Relaxed crystal structures

K2Sr3Br8 (C2/m), relaxed in r2SCAN+rVV10:
{"group": "C2/m", "cell": {"a": 15.928, "b": 9.011, "c": 7.638, "beta": 109.79}, "sites": [["K", "4i", 0.2693, 0, 0.8444], ["Sr", "2a", 0, 0, 0], ["Sr", "4h", 0, 0.2606, 0.5], ["Br", "4i", 0.1087, 0, 0.4164], ["Br", "4i", 0.3824, 0, 0.5613], ["Br", "8j", 0.1157, 0.229, 0.9044]]}

Cs2Ca3I8 (C2/m), relaxed in r2SCAN+rVV10:
{"group": "C2/m", "cell": {"a": 18.437, "b": 9.115, "c": 7.962, "beta": 106.97}, "sites": [["Cs", "4i", 0.258, 0, 0.8301], ["Ca", "2a", 0, 0, 0], ["Ca", "4h", 0, 0.2587, 0.5], ["I", "4i", 0.0986, 0, 0.3981], ["I", "4i", 0.3906, 0, 0.5516], ["I", "8j", 0.0971, 0.2405, 0.8935]]}

Cs2Sr3Br8 (C2/m), relaxed in r2SCAN+rVV10:
{"group": "C2/m", "cell": {"a": 17.066, "b": 9.13, "c": 7.818, "beta": 108.85}, "sites": [["Cs", "4i", 0.2695, 0, 0.8333], ["Sr", "2a", 0, 0, 0], ["Sr", "4h", 0, 0.2588, 0.5], ["Br", "4i", 0.0994, 0, 0.4056], ["Br", "4i", 0.3847, 0, 0.5283], ["Br", "8j", 0.1041, 0.2265, 0.8937]]}

K2Sr3I8 (C2/m), relaxed in r2SCAN+rVV10:
{"group": "C2/m", "cell": {"a": 17.261, "b": 9.494, "c": 8.145, "beta": 108.51}, "sites": [["K", "4i", 0.2617, 0, 0.8405], ["Sr", "2a", 0, 0, 0], ["Sr", "4h", 0, 0.2604, 0.5], ["I", "4i", 0.1112, 0, 0.412], ["I", "4i", 0.3803, 0, 0.5656], ["I", "8j", 0.1145, 0.2379, 0.905]]}

K2Ca3Br8 (C2/m), relaxed in r2SCAN+rVV10:
{"group": "C2/m", "cell": {"a": 15.745, "b": 8.515, "c": 7.31, "beta": 108.66}, "sites": [["K", "4i", 0.2653, 0, 0.8375], ["Ca", "2a", 0, 0, 0], ["Ca", "4h", 0, 0.2598, 0.5], ["Br", "4i", 0.1055, 0, 0.4079], ["Br", "4i", 0.3843, 0, 0.552], ["Br", "8j", 0.1084, 0.2329, 0.8992]]}

Cs2Ca3Br8 (C2/m), relaxed in r2SCAN+rVV10:
{"group": "C2/m", "cell": {"a": 17.177, "b": 8.58, "c": 7.425, "beta": 107.55}, "sites": [["Cs", "4i", 0.2636, 0, 0.8295], ["Ca", "2a", 0, 0, 0], ["Ca", "4h", 0, 0.2588, 0.5], ["Br", "4i", 0.0956, 0, 0.3992], ["Br", "4i", 0.3914, 0, 0.5377], ["Br", "8j", 0.0963, 0.232, 0.8903]]}

Cs2Sr3I8 (C2/m), relaxed in r2SCAN+rVV10:
{"group": "C2/m", "cell": {"a": 18.356, "b": 9.603, "c": 8.341, "beta": 107.94}, "sites": [["Cs", "4i", 0.2625, 0, 0.8312], ["Sr", "2a", 0, 0, 0], ["Sr", "4h", 0, 0.2588, 0.5], ["I", "4i", 0.1028, 0, 0.4032], ["I", "4i", 0.3829, 0, 0.5382], ["I", "8j", 0.1039, 0.2361, 0.8959]]}

K2Ca3I8 (C2/m), relaxed in r2SCAN+rVV10:
{"group": "C2/m", "cell": {"a": 17.039, "b": 9.058, "c": 7.852, "beta": 107.84}, "sites": [["K", "4i", 0.2591, 0, 0.8361], ["Ca", "2a", 0, 0, 0], ["Ca", "4h", 0, 0.2593, 0.5], ["I", "4i", 0.1077, 0, 0.4054], ["I", "4i", 0.3835, 0, 0.561], ["I", "8j", 0.1081, 0.2406, 0.9009]]}

Cs2Ca3I8 (P-1), no spin, relaxed in r2SCAN+rVV10:
{"group": "P-1", "cell": {"a": 10.437, "b": 9.107, "c": 7.975, "alpha": 90.8, "beta": 105.34, "gamma": 61.76}, "sites": [["Cs", "2i", 0.5162, 0.7508, 0.8288], ["Ca", "1a", 0, 0, 0], ["Ca", "2i", -0.0043, 0.2609, 0.5018], ["I", "2i", 0.1977, 0.895, 0.3978], ["I", "2i", 0.7793, 0.6254, 0.5485], ["I", "2i", 0.1835, 0.1524, 0.8982], ["I", "2i", 0.2047, 0.6604, 0.8885]]}
